Relaxed surfaces of Ge (P2/m)

Miller indices refer to the conventional cell with roughly a = 8.0 Å, b = 4.0 Å, c = 38.8 Å, beta = 92.9°. A slab's termination, or an adsorbate's site, needn't be the most stable one. Unless it was free, the lattice is the bulk crystal's, which may come from another functional.

A (103) slab (Ge108), relaxed in r2SCAN+rVV10:
108
Lattice="3.9705 0 0 0 46.6436 0 0 0 25.6176" pbc="T T F"
Ge 1.985 0.261 6.779
Ge 0 18.15 6.874
Ge 1.985 21.532 6.938
Ge 1.985 35.464 6.886
Ge 1.985 7.482 6.962
Ge 1.985 42.565 7.031
Ge 1.985 28.642 7.237
Ge 0 4.037 7.608
Ge 1.985 2.646 7.669
Ge 1.985 17.094 7.681
Ge 0 39.067 7.836
Ge 0 20.408 7.933
Ge 0 34.479 7.856
Ge 0 6.453 8.089
Ge 0 11.087 8.052
Ge 0 25.125 8.072
Ge 1.985 37.663 8.076
Ge 0 41.483 8.076
Ge 1.985 23.684 8.249
Ge 1.985 9.675 8.274
Ge 0 27.534 8.269
Ge 0 46.205 8.441
Ge 0 32.182 8.629
Ge 1.985 44.528 8.599
Ge 1.985 14.865 8.653
Ge 1.985 30.719 8.66
Ge 0 13.428 8.754
Ge 1.985 2.529 10.171
Ge 0 19.804 10.352
Ge 0 5.989 10.532
Ge 1.985 37.129 10.486
Ge 0 40.621 10.504
Ge 0 0.837 10.627
Ge 1.985 23.28 10.686
Ge 0 26.713 10.734
Ge 1.985 9.461 10.774
Ge 1.985 16.055 10.884
Ge 0 33.338 10.886
Ge 1.985 44.147 11.017
Ge 1.985 18.538 11.103
Ge 1.985 30.209 11.058
Ge 0 35.823 11.131
Ge 1.985 4.747 11.249
Ge 0 12.867 11.173
Ge 1.985 39.441 11.343
Ge 0 22.046 11.408
Ge 0 8.254 11.516
Ge 1.985 25.541 11.586
Ge 0 42.87 11.631
Ge 0 28.985 11.748
Ge 1.985 11.641 11.834
Ge 1.985 46.429 11.923
Ge 0 15.162 12.023
Ge 1.985 32.447 12.046
Ge 1.985 18.625 13.572
Ge 0 35.91 13.594
Ge 1.985 4.642 13.694
Ge 1.985 39.431 13.784
Ge 0 22.086 13.869
Ge 0 8.202 13.987
Ge 1.985 25.531 14.032
Ge 0 42.818 14.101
Ge 0 29.026 14.21
Ge 1.985 11.631 14.275
Ge 0 38.205 14.444
Ge 1.985 46.325 14.369
Ge 0 15.249 14.487
Ge 1.985 32.534 14.514
Ge 1.985 6.925 14.6
Ge 1.985 20.862 14.56
Ge 0 17.734 14.731
Ge 1.985 35.017 14.734
Ge 1.985 41.611 14.843
Ge 0 24.359 14.884
Ge 1.985 27.792 14.932
Ge 0 3.591 14.991
Ge 0 10.451 15.114
Ge 1.985 13.943 15.131
Ge 0 45.083 15.086
Ge 0 31.267 15.266
Ge 1.985 1.899 15.446
Ge 0 37.644 16.864
Ge 1.985 6.544 17.019
Ge 0 18.89 16.988
Ge 1.985 20.353 16.958
Ge 1.985 36.207 16.964
Ge 0 4.867 17.177
Ge 0 23.537 17.349
Ge 1.985 41.397 17.343
Ge 1.985 27.387 17.369
Ge 0 9.589 17.541
Ge 1.985 13.409 17.541
Ge 0 25.947 17.546
Ge 0 44.619 17.528
Ge 0 39.985 17.565
Ge 0 30.664 17.685
Ge 0 12.005 17.782
Ge 0 16.593 17.761
Ge 1.985 1.782 17.948
Ge 1.985 33.978 17.937
Ge 0 0.392 18.01
Ge 1.985 22.43 18.381
Ge 1.985 8.507 18.586
Ge 1.985 15.608 18.732
Ge 1.985 29.54 18.68
Ge 0 32.922 18.744
Ge 1.985 43.59 18.655
Ge 1.985 4.167 18.839

A (103) slab (Ge162), relaxed in r2SCAN+rVV10:
162
Lattice="3.9705 0 0 0 46.6436 0 0 0 32.2466" pbc="T T F"
Ge 1.985 6.986 6.675
Ge 0 17.678 6.783
Ge 1.985 46.46 6.962
Ge 1.985 28.25 7.117
Ge 0 10.555 7.194
Ge 1.985 21.124 7.349
Ge 1.985 35.265 7.31
Ge 0 3.618 7.538
Ge 1.985 42.269 7.457
Ge 1.985 2.246 7.67
Ge 1.985 9.259 7.747
Ge 1.985 14.265 7.678
Ge 0 6.052 7.844
Ge 1.985 16.691 7.911
Ge 0 12.889 8.01
Ge 0 19.859 8.02
Ge 0 24.82 8.01
Ge 0 27.237 8.232
Ge 0 31.831 8.219
Ge 1.985 23.426 8.281
Ge 1.985 30.414 8.438
Ge 0 34.244 8.411
Ge 0 38.832 8.43
Ge 0 41.246 8.563
Ge 1.985 37.414 8.653
Ge 0 45.948 8.676
Ge 1.985 44.286 8.936
Ge 1.985 2.4 10.173
Ge 1.985 9.391 10.248
Ge 0 5.862 10.316
Ge 1.985 16.314 10.399
Ge 0 12.871 10.506
Ge 0 19.827 10.509
Ge 0 26.738 10.712
Ge 0 0.744 10.763
Ge 1.985 23.302 10.767
Ge 1.985 30.244 10.913
Ge 0 33.672 10.892
Ge 1.985 4.674 11.142
Ge 0 8.211 11.056
Ge 1.985 37.178 11.112
Ge 0 40.598 11.053
Ge 1.985 11.641 11.216
Ge 0 15.189 11.275
Ge 1.985 18.621 11.301
Ge 1.985 44.104 11.367
Ge 0 22.074 11.478
Ge 1.985 25.6 11.575
Ge 0 29.027 11.654
Ge 1.985 32.533 11.761
Ge 0 35.96 11.846
Ge 1.985 39.468 11.948
Ge 0 42.878 12.05
Ge 1.985 46.43 12.117
Ge 0 8.224 13.499
Ge 1.985 4.671 13.61
Ge 1.985 11.626 13.672
Ge 0 15.113 13.724
Ge 1.985 18.557 13.776
Ge 0 22.033 13.93
Ge 1.985 25.514 14.022
Ge 0 28.972 14.108
Ge 1.985 7.038 14.247
Ge 1.985 32.467 14.211
Ge 0 35.919 14.3
Ge 1.985 39.422 14.401
Ge 0 10.455 14.474
Ge 1.985 13.923 14.497
Ge 0 42.869 14.5
Ge 0 17.393 14.609
Ge 1.985 46.436 14.568
Ge 1.985 20.832 14.69
Ge 0 24.323 14.809
Ge 1.985 27.792 14.903
Ge 0 31.267 14.984
Ge 0 3.678 15.071
Ge 1.985 34.747 15.108
Ge 0 38.213 15.178
Ge 1.985 41.699 15.311
Ge 0 45.2 15.321
Ge 1.985 2.048 15.565
Ge 1.985 6.808 16.682
Ge 0 10.3 16.926
Ge 1.985 13.802 16.935
Ge 0 17.287 17.069
Ge 1.985 20.753 17.138
Ge 0 5.178 17.175
Ge 0 24.234 17.262
Ge 1.985 27.708 17.343
Ge 0 31.177 17.437
Ge 1.985 34.668 17.557
Ge 0 38.107 17.637
Ge 1.985 9.064 17.678
Ge 0 12.631 17.747
Ge 1.985 41.577 17.75
Ge 1.985 16.078 17.845
Ge 0 45.045 17.773
Ge 0 19.582 17.947
Ge 1.985 1.818 17.999
Ge 1.985 23.033 18.036
Ge 0 26.528 18.139
Ge 1.985 29.986 18.225
Ge 0 33.467 18.317
Ge 1.985 36.943 18.471
Ge 0 40.387 18.523
Ge 1.985 4.185 18.637
Ge 1.985 43.874 18.575
Ge 0 0.633 18.747
Ge 1.985 9.071 20.129
Ge 0 12.622 20.197
Ge 1.985 16.032 20.298
Ge 0 19.54 20.401
Ge 1.985 22.967 20.486
Ge 0 26.473 20.593
Ge 1.985 29.9 20.672
Ge 0 33.427 20.769
Ge 1.985 11.396 20.88
Ge 1.985 36.879 20.945
Ge 0 40.311 20.972
Ge 1.985 43.859 21.031
Ge 1.985 4.182 21.104
Ge 1.985 18.323 21.134
Ge 0 0.646 21.191
Ge 0 14.902 21.193
Ge 1.985 25.256 21.334
Ge 0 21.829 21.354
Ge 0 8.113 21.484
Ge 0 28.763 21.534
Ge 1.985 32.199 21.479
Ge 0 35.673 21.738
Ge 0 42.629 21.741
Ge 1.985 39.187 21.847
Ge 0 2.994 21.93
Ge 1.985 46.109 21.999
Ge 1.985 6.457 22.073
Ge 1.985 11.214 23.311
Ge 0 9.552 23.571
Ge 1.985 18.086 23.594
Ge 0 14.254 23.684
Ge 0 16.668 23.817
Ge 0 21.256 23.836
Ge 1.985 25.086 23.809
Ge 0 23.669 24.027
Ge 0 28.263 24.015
Ge 1.985 32.074 23.966
Ge 0 30.681 24.237
Ge 0 35.641 24.226
Ge 0 42.611 24.237
Ge 1.985 38.809 24.335
Ge 0 2.805 24.402
Ge 1.985 46.241 24.5
Ge 1.985 6.61 24.577
Ge 1.985 41.235 24.568
Ge 0 5.239 24.709
Ge 1.985 13.231 24.79
Ge 1.985 20.235 24.937
Ge 1.985 34.377 24.898
Ge 1.985 27.25 25.129
Ge 0 44.945 25.053
Ge 1.985 9.04 25.285
Ge 0 37.822 25.464
Ge 1.985 1.87 25.572

A (11-5) slab (Ge216), relaxed in r2SCAN+rVV10:
216
Lattice="8.906 0 0 -1.7291 42.3001 0 0 0 26.7284" pbc="T T F"
Ge 4.011 21.82 6.98
Ge 5.732 19.833 7.116
Ge 3.243 37.437 7.074
Ge 4.947 35.44 7.205
Ge 1.355 41.954 7.173
Ge 1.949 26.604 7.309
Ge 4.495 6.208 7.371
Ge 0.33 15.519 7.41
Ge -0.488 31.081 7.506
Ge 3.009 11.027 7.623
Ge 5.065 23.812 7.827
Ge 7.085 12.131 7.927
Ge 2.327 13.587 7.867
Ge 4.361 39.396 7.914
Ge 0.655 5.361 7.958
Ge -0.31 7.632 7.951
Ge 7.649 20.938 8.02
Ge 1.415 29.167 7.988
Ge 6.374 27.661 8.117
Ge 6.887 36.504 8.117
Ge 7.33 1.042 8.235
Ge 3.12 1.887 8.307
Ge 6.192 7.875 8.313
Ge 1.391 17.586 8.276
Ge 4.31 26.138 8.301
Ge 4.575 3.926 8.389
Ge 5.372 10.287 8.357
Ge 0.605 33.138 8.367
Ge 3.621 41.729 8.44
Ge 7.398 23.339 8.48
Ge 1.134 9.574 8.568
Ge 4.222 14.877 8.649
Ge 6.687 38.911 8.556
Ge 0.36 25.025 8.795
Ge 3.369 30.389 8.758
Ge -0.37 40.633 8.818
Ge 0.868 19.984 8.878
Ge 0.105 35.546 8.958
Ge 2.749 21.681 9.128
Ge 2.757 6.042 9.196
Ge 1.962 37.278 9.211
Ge 3.589 17.144 9.266
Ge 2.809 32.697 9.327
Ge 5.423 18.843 9.412
Ge 6.303 13.945 9.469
Ge 4.624 34.418 9.485
Ge -0.168 11.344 9.625
Ge 5.502 29.517 9.554
Ge 6.441 2.94 9.678
Ge 8.1 15.699 9.73
Ge 7.278 31.294 9.817
Ge -0.966 26.766 9.906
Ge 0.002 0.053 9.953
Ge 8.15 4.756 9.963
Ge 2.45 8.296 10.201
Ge 1.755 12.829 10.196
Ge 1.829 23.713 10.257
Ge 0.882 28.39 10.302
Ge 1.05 39.325 10.333
Ge 1.785 1.707 10.355
Ge 4.407 9.745 10.595
Ge 4.488 20.763 10.611
Ge 3.632 25.351 10.557
Ge 6.338 22.458 10.729
Ge 3.707 36.351 10.678
Ge 2.857 40.958 10.656
Ge 7.153 17.745 10.804
Ge 5.56 38.047 10.788
Ge 6.361 33.346 10.881
Ge 0.02 19.42 11.148
Ge -0.76 35.009 11.229
Ge 0.89 14.839 11.285
Ge 0.053 30.413 11.371
Ge 0.916 3.7 11.459
Ge 7.714 6.714 11.464
Ge 2.672 16.494 11.511
Ge 2.699 5.35 11.611
Ge 3.565 11.831 11.572
Ge 2.714 27.393 11.6
Ge 1.873 32.047 11.574
Ge 3.651 0.713 11.68
Ge 5.355 13.508 11.731
Ge 6.367 8.837 11.807
Ge 8.039 10.643 11.846
Ge 4.535 29.051 11.802
Ge 5.462 2.393 11.866
Ge 5.436 24.43 11.915
Ge 4.66 40.017 11.99
Ge 7.227 26.084 12.148
Ge -0.86 21.463 12.217
Ge 6.432 41.691 12.204
Ge 1.171 7.351 12.296
Ge 7.266 37.057 12.288
Ge 0.926 23.127 12.465
Ge 0.139 38.727 12.535
Ge 1.803 18.529 12.566
Ge 1.026 34.099 12.633
Ge 4.473 15.503 12.834
Ge 3.621 20.162 12.814
Ge 3.681 31.073 12.908
Ge 2.832 35.748 12.879
Ge 4.559 4.424 12.964
Ge 7.17 12.564 13.083
Ge 6.261 17.163 13.057
Ge 5.458 32.759 13.123
Ge 6.335 28.107 13.179
Ge 7.217 1.39 13.264
Ge 0.817 9.655 13.294
Ge 6.43 5.948 13.434
Ge 0.029 14.212 13.464
Ge -0.817 29.796 13.549
Ge 0.077 3.038 13.646
Ge 0.06 25.144 13.606
Ge -0.743 40.739 13.671
Ge 2.687 11.178 13.765
Ge 2.686 22.155 13.85
Ge 1.837 26.83 13.82
Ge 2.774 0.1 13.895
Ge 1.897 37.74 13.914
Ge 4.492 23.804 14.096
Ge 5.379 19.175 14.194
Ge 3.715 39.373 14.163
Ge 4.592 34.775 14.263
Ge 6.076 8.252 14.433
Ge 7.158 20.846 14.44
Ge 7.992 16.212 14.525
Ge 6.378 36.439 14.512
Ge 7.197 31.818 14.58
Ge 0.857 17.885 14.738
Ge 0.082 33.472 14.813
Ge 8.114 4.96 14.882
Ge 0.88 6.766 14.921
Ge 1.785 13.209 14.863
Ge 0.983 28.852 14.926
Ge 1.892 2.095 14.997
Ge 3.596 14.889 15.049
Ge 4.548 10.252 15.117
Ge 2.803 30.509 15.128
Ge 3.681 3.771 15.157
Ge 3.645 25.855 15.154
Ge 2.845 41.409 15.218
Ge 8.438 8.889 15.264
Ge 6.331 11.903 15.269
Ge 6.356 0.763 15.443
Ge 5.465 27.489 15.357
Ge 6.278 22.894 15.5
Ge 5.497 38.482 15.581
Ge -0.844 24.556 15.848
Ge -0.042 19.855 15.94
Ge -1.635 40.158 15.924
Ge -0.82 35.445 16
Ge 2.84 5.858 16.133
Ge 2.661 16.944 16.072
Ge 1.811 21.551 16.051
Ge 1.03 37.139 16.118
Ge 1.886 32.551 16.171
Ge 5.461 13.896 16.373
Ge 4.468 18.578 16.396
Ge 4.636 29.512 16.427
Ge 5.492 2.773 16.532
Ge 4.797 7.306 16.528
Ge 3.689 34.19 16.472
Ge 8.003 10.846 16.765
Ge 7.244 15.55 16.775
Ge 6.484 31.137 16.822
Ge 7.146 26.608 16.912
Ge 6.324 42.204 16.999
Ge 7.415 4.258 17.103
Ge 0.806 12.662 17.051
Ge 0.893 23.485 17.243
Ge 0.016 28.385 17.174
Ge 0.943 1.658 17.26
Ge 0.094 39.059 17.317
Ge 2.708 25.206 17.401
Ge 4.489 9.561 17.532
Ge 3.555 20.624 17.518
Ge 1.929 40.758 17.462
Ge 2.768 36.221 17.6
Ge 5.413 22.357 17.77
Ge 4.65 37.919 17.85
Ge 5.888 17.27 17.911
Ge 5.158 32.878 17.933
Ge 2.149 27.513 17.971
Ge 3.025 0.726 18.08
Ge 6.113 6.028 18.16
Ge 7.737 18.991 18.172
Ge 7.025 34.563 18.249
Ge 2.672 11.677 18.34
Ge 1.897 16.173 18.289
Ge 1.874 5.316 18.371
Ge 1.055 7.727 18.416
Ge 4.127 13.715 18.421
Ge 4.913 24.764 18.362
Ge 1.208 31.764 18.427
Ge -0.084 14.561 18.493
Ge 4.127 40.316 18.452
Ge 7.537 21.398 18.611
Ge -0.856 30.241 18.611
Ge 4.103 28.735 18.741
Ge 6.775 36.964 18.708
Ge 0.162 3.472 18.801
Ge 7.557 7.971 18.777
Ge 6.592 10.242 18.77
Ge 1.157 18.506 18.815
Ge 4.92 2.015 18.861
Ge 0.453 34.09 18.902
Ge 4.238 4.576 19.106
Ge 6.006 26.821 19.222
Ge 6.917 0.083 19.318
Ge 2.752 9.394 19.357
Ge 3.569 31.299 19.42
Ge 0.571 22.463 19.523
Ge 4.163 15.948 19.555
Ge -0.214 38.07 19.613
Ge 2.275 20.465 19.654
Ge 1.507 36.082 19.749

A (012) slab (Ge162), relaxed in r2SCAN+rVV10:
162
Lattice="7.972 0 0 -1.9936 39.5901 0 0 0 25.388" pbc="T T F"
Ge 0 11.589 6.728
Ge 3.987 11.633 6.694
Ge 0.001 20.416 7.123
Ge 3.985 20.416 7.122
Ge 1.992 25.491 7.428
Ge 5.978 25.493 7.415
Ge 3.986 3.997 7.507
Ge 0 4.16 7.569
Ge 5.978 36.267 7.587
Ge 1.992 36.328 7.716
Ge 1.993 12.601 7.756
Ge 5.98 12.601 7.758
Ge 0 17.379 7.753
Ge 3.986 17.379 7.754
Ge 1.993 18.985 8.227
Ge 5.979 18.985 8.226
Ge -0.005 34.945 8.176
Ge 3.989 34.945 8.176
Ge 1.953 2.827 8.254
Ge 6.019 2.827 8.254
Ge -0.003 26.519 8.391
Ge 3.987 26.519 8.391
Ge 1.992 31.093 8.353
Ge 2.009 8.598 8.539
Ge 5.961 8.607 8.556
Ge 3.982 10.054 8.648
Ge 0.002 10.005 8.678
Ge -0.001 22.252 8.942
Ge 3.986 22.251 8.941
Ge 1.253 0.705 9.11
Ge 6.719 0.705 9.11
Ge 0.184 32.671 9.067
Ge 3.801 32.671 9.067
Ge 1.993 23.704 9.206
Ge 5.978 23.708 9.2
Ge 5.978 31.602 9.271
Ge 1.992 14.235 9.546
Ge 5.981 14.235 9.547
Ge 3.985 5.229 9.712
Ge 0 15.681 9.682
Ge 3.986 15.677 9.682
Ge 0.001 5.358 9.753
Ge 2.027 6.704 10.076
Ge 5.944 6.701 10.077
Ge 5.979 36.839 10.053
Ge 1.993 37.065 10.122
Ge 0.047 28.157 10.184
Ge 3.937 28.157 10.185
Ge 1.992 29.628 10.389
Ge 5.978 29.483 10.478
Ge -0.084 38.354 10.526
Ge 4.069 38.354 10.525
Ge 1.992 19.479 10.635
Ge 5.979 19.477 10.635
Ge -0.001 20.849 10.926
Ge 3.987 20.847 10.926
Ge -0.001 10.979 11.002
Ge 3.986 10.988 11.015
Ge 1.854 2.174 11.154
Ge 6.118 2.173 11.154
Ge 1.992 12.426 11.289
Ge 5.98 12.427 11.291
Ge 3.986 3.438 11.415
Ge 0.052 33.681 11.371
Ge 3.933 33.681 11.371
Ge 0 3.71 11.549
Ge 1.993 24.808 11.467
Ge 5.978 24.815 11.461
Ge 5.978 34.978 11.613
Ge 1.993 35.188 11.714
Ge 0.002 26.236 11.76
Ge 3.983 26.236 11.761
Ge 0 16.356 12.048
Ge 3.986 16.361 12.045
Ge 2.026 7.729 12.324
Ge 5.946 7.729 12.324
Ge 1.992 17.728 12.272
Ge 5.98 17.727 12.273
Ge 0 9.101 12.618
Ge 1.292 0 12.694
Ge 6.68 0 12.694
Ge 3.986 9.155 12.659
Ge 1.993 30.435 12.729
Ge 5.978 30.489 12.77
Ge -0.002 21.863 13.115
Ge 3.987 21.862 13.116
Ge 0.032 31.861 13.064
Ge 3.953 31.861 13.064
Ge 1.993 23.229 13.343
Ge 5.978 23.234 13.34
Ge 1.995 13.354 13.627
Ge 5.977 13.354 13.628
Ge 3.986 4.402 13.674
Ge 0 4.612 13.775
Ge 5.979 35.88 13.839
Ge 0 14.775 13.927
Ge 3.986 14.782 13.921
Ge 2.045 5.909 14.017
Ge 5.927 5.909 14.017
Ge 1.993 36.152 13.973
Ge -0.001 27.164 14.097
Ge 3.986 27.164 14.099
Ge -0.14 37.417 14.234
Ge 4.125 37.416 14.234
Ge 1.992 28.602 14.373
Ge 5.979 28.611 14.386
Ge 1.992 18.743 14.462
Ge 5.979 18.742 14.462
Ge -0.001 20.113 14.753
Ge 3.986 20.111 14.753
Ge 1.909 1.236 14.863
Ge 6.062 1.236 14.862
Ge 0 10.107 14.91
Ge 3.986 9.962 14.999
Ge 2.041 11.433 15.203
Ge 5.931 11.433 15.204
Ge 3.986 2.525 15.266
Ge -0.001 2.751 15.335
Ge 0.034 32.889 15.311
Ge 3.951 32.886 15.312
Ge 5.978 34.232 15.635
Ge 1.992 23.913 15.706
Ge 5.978 23.909 15.706
Ge 1.994 34.361 15.676
Ge -0.002 25.355 15.841
Ge 3.987 25.355 15.842
Ge 0 7.988 16.117
Ge 0 15.882 16.188
Ge 3.985 15.886 16.182
Ge 2.178 6.919 16.321
Ge 5.794 6.919 16.321
Ge -0.74 38.885 16.278
Ge 4.725 38.885 16.278
Ge 1.992 17.339 16.447
Ge 5.979 17.338 16.446
Ge 1.996 29.536 16.74
Ge 5.976 29.585 16.71
Ge 0.017 30.983 16.832
Ge 3.969 30.993 16.849
Ge 3.986 8.497 17.035
Ge 1.991 13.071 16.997
Ge 5.982 13.071 16.997
Ge -0.04 36.763 17.134
Ge 4.025 36.763 17.134
Ge 1.989 4.645 17.212
Ge 5.983 4.645 17.212
Ge 0 20.605 17.162
Ge 3.985 20.605 17.161
Ge 1.993 22.211 17.634
Ge 5.978 22.211 17.635
Ge -0.002 26.989 17.63
Ge 3.985 26.989 17.632
Ge 3.986 3.262 17.672
Ge 0 3.323 17.801
Ge 5.979 35.43 17.819
Ge 1.992 35.593 17.881
Ge 0 14.097 17.973
Ge 3.986 14.099 17.96
Ge 1.994 19.174 18.266
Ge 5.977 19.174 18.265
Ge 1.991 27.957 18.694
Ge 5.978 28.001 18.66

A (21-3) slab (Ge216), relaxed in r2SCAN+rVV10 with the first 80 atoms held:
216
Lattice="11.2522 0 0 1.4335 39.4178 0 0 0 24.8553" pbc="T T F"
Ge 4.258 35.585 10.446
Ge 1.422 3.654 10.517
Ge 7.048 3.896 10.473
Ge 9.884 35.411 10.478
Ge 9.372 0.666 10.563
Ge 5.648 10.989 10.617
Ge 11.274 11.031 10.609
Ge 1.432 18.241 10.73
Ge 7.061 18.24 10.733
Ge 5.659 25.483 10.848
Ge 11.285 25.469 10.851
Ge 7.049 32.703 10.946
Ge 1.467 32.71 10.99
Ge 2.812 8.213 11.098
Ge 8.483 8.221 11.141
Ge 9.873 15.441 11.239
Ge 4.246 15.455 11.236
Ge 2.848 22.682 11.358
Ge 8.47 22.684 11.354
Ge 4.727 0.839 11.525
Ge 4.258 29.892 11.478
Ge 9.884 29.934 11.471
Ge 11.274 5.338 11.641
Ge 5.647 5.512 11.61
Ge 8.484 37.028 11.615
Ge 2.857 37.27 11.57
Ge 7.052 12.654 11.737
Ge 1.441 12.656 11.751
Ge 5.66 19.889 11.864
Ge 11.284 19.892 11.86
Ge 1.44 27.12 11.976
Ge 7.076 27.121 11.986
Ge 8.382 2.596 12.059
Ge 5.64 34.352 12.068
Ge 11.327 34.362 12.128
Ge 2.912 2.623 12.213
Ge 9.872 9.892 12.245
Ge 4.247 9.832 12.256
Ge 2.845 17.102 12.367
Ge 8.472 17.093 12.37
Ge 4.258 24.333 12.486
Ge 9.884 24.323 12.488
Ge 2.857 31.534 12.61
Ge 8.483 31.593 12.599
Ge 9.817 38.803 12.643
Ge 1.403 7.063 12.727
Ge 7.09 7.074 12.787
Ge 4.348 38.83 12.796
Ge 5.653 14.304 12.869
Ge 11.29 14.305 12.88
Ge 1.446 21.534 12.995
Ge 7.07 21.536 12.992
Ge 5.677 28.771 13.118
Ge 11.289 28.769 13.104
Ge 4.246 4.397 13.241
Ge 7.082 35.913 13.246
Ge 1.456 36.087 13.214
Ge 6.569 1.168 13.331
Ge 9.872 4.155 13.285
Ge 2.846 11.491 13.385
Ge 8.471 11.533 13.377
Ge 4.259 18.741 13.501
Ge 9.882 18.743 13.498
Ge 2.857 25.985 13.616
Ge 8.483 25.97 13.619
Ge 4.247 33.205 13.714
Ge 9.917 33.212 13.758
Ge 5.681 8.723 13.909
Ge 11.262 8.715 13.866
Ge 7.071 15.943 14.007
Ge 1.444 15.957 14.004
Ge 5.668 23.186 14.122
Ge 11.298 23.184 14.126
Ge 1.456 30.394 14.246
Ge 7.082 30.436 14.239
Ge 1.925 1.341 14.293
Ge 11.307 37.772 14.338
Ge 8.472 5.84 14.409
Ge 2.845 6.014 14.378
Ge 5.682 37.53 14.383
Ge 3.854 22.8 6.806
Ge 9.48 22.803 6.811
Ge 5.243 28.203 7.218
Ge 10.891 28.202 7.26
Ge 10.335 3.71 7.418
Ge 4.619 3.593 7.474
Ge 3.307 37.729 7.521
Ge 8.205 10.946 7.56
Ge 3.883 17.172 7.676
Ge 9.506 17.172 7.686
Ge 9.086 37.737 7.69
Ge 9.25 30.114 7.803
Ge 3.636 30.156 7.808
Ge 6.294 5.543 7.933
Ge 6.82 13.124 7.942
Ge 2.175 21.181 7.856
Ge 7.797 21.19 7.864
Ge 4.59 32.423 7.932
Ge 10.205 32.379 7.874
Ge 1.89 35.676 7.925
Ge 0.67 5.628 8.014
Ge 0.884 13.204 7.982
Ge 5.51 7.854 8.144
Ge 10.966 7.909 8.06
Ge 7.519 35.839 8.072
Ge 2.463 11.265 8.229
Ge 3.221 24.635 8.317
Ge 8.848 24.637 8.32
Ge 7.521 15.454 8.442
Ge 1.868 15.45 8.452
Ge 5.627 22.177 8.535
Ge 11.26 22.172 8.528
Ge 1.413 29.399 8.632
Ge 7.027 29.359 8.614
Ge 1.771 0.49 8.721
Ge 11.08 36.666 8.742
Ge 5.38 36.854 8.669
Ge 8.545 4.907 8.75
Ge 2.88 4.838 8.85
Ge 9.98 12.21 8.891
Ge 4.548 12.36 8.912
Ge 7.337 0.47 8.984
Ge 2.957 19.158 9.013
Ge 8.577 19.162 9.013
Ge 4.34 26.726 9.086
Ge 9.966 26.718 9.105
Ge 8.539 33.761 9.222
Ge 11.134 2.125 9.253
Ge 2.926 33.815 9.288
Ge 5.547 2.227 9.425
Ge 1.385 9.324 9.402
Ge 7.132 9.418 9.385
Ge 5.572 16.614 9.504
Ge 11.185 16.621 9.521
Ge 1.395 23.847 9.713
Ge 7.017 23.855 9.714
Ge 1.56 38.186 9.699
Ge 5.673 31.051 9.794
Ge 11.307 31.104 9.797
Ge 7.235 38.079 9.836
Ge 4.23 6.624 9.929
Ge 9.885 6.581 9.972
Ge 2.838 13.764 10.068
Ge 8.508 13.775 10.097
Ge 4.265 20.977 10.199
Ge 9.894 20.979 10.193
Ge 2.804 28.225 10.317
Ge 8.437 28.242 10.323
Ge 4.292 13.184 14.532
Ge 9.926 13.2 14.538
Ge 2.835 20.446 14.662
Ge 8.464 20.448 14.656
Ge 4.222 27.65 14.759
Ge 9.891 27.662 14.787
Ge 2.844 34.845 14.883
Ge 8.499 34.801 14.927
Ge 5.495 3.347 15.019
Ge 1.423 10.321 15.058
Ge 7.056 10.375 15.061
Ge 5.713 17.57 15.141
Ge 11.335 17.579 15.142
Ge 11.169 3.239 15.156
Ge 1.545 24.804 15.334
Ge 7.157 24.811 15.351
Ge 7.183 39.198 15.431
Ge 5.598 32.007 15.47
Ge 11.345 32.101 15.454
Ge 9.804 7.61 15.567
Ge 4.191 7.664 15.633
Ge 1.596 39.301 15.603
Ge 2.763 14.707 15.751
Ge 8.39 14.699 15.769
Ge 4.152 22.263 15.843
Ge 9.772 22.267 15.842
Ge 3.959 1.537 15.871
Ge 8.181 29.065 15.943
Ge 2.75 29.215 15.964
Ge 9.849 36.587 16.005
Ge 9.525 1.518 16.134
Ge 1.65 4.759 16.113
Ge 4.185 36.519 16.105
Ge 7.35 4.571 16.186
Ge 11.317 12.026 16.224
Ge 5.703 12.066 16.242
Ge 7.103 19.248 16.32
Ge 1.469 19.253 16.327
Ge 5.209 25.972 16.413
Ge 10.862 25.975 16.403
Ge 3.882 16.788 16.536
Ge 9.509 16.79 16.538
Ge 10.266 30.16 16.626
Ge 7.219 33.571 16.711
Ge 5.21 5.586 16.783
Ge 1.764 33.516 16.795
Ge 12.06 35.797 16.841
Ge 10.84 5.749 16.931
Ge 8.139 9.002 16.923
Ge 11.845 28.221 16.873
Ge 5.91 28.301 16.913
Ge 6.436 35.882 16.922
Ge 2.525 9.046 16.981
Ge 9.094 11.269 17.048
Ge 4.933 20.235 16.991
Ge 10.555 20.244 17
Ge 3.48 11.311 17.053
Ge 3.644 3.688 17.165
Ge 3.224 24.253 17.169
Ge 8.847 24.253 17.179
Ge 9.423 3.696 17.334
Ge 4.524 30.479 17.295
Ge 2.395 37.715 17.438
Ge 8.11 37.833 17.381
Ge 1.839 13.223 17.596
Ge 7.487 13.222 17.638
Ge 3.25 18.622 18.044
Ge 8.876 18.625 18.05
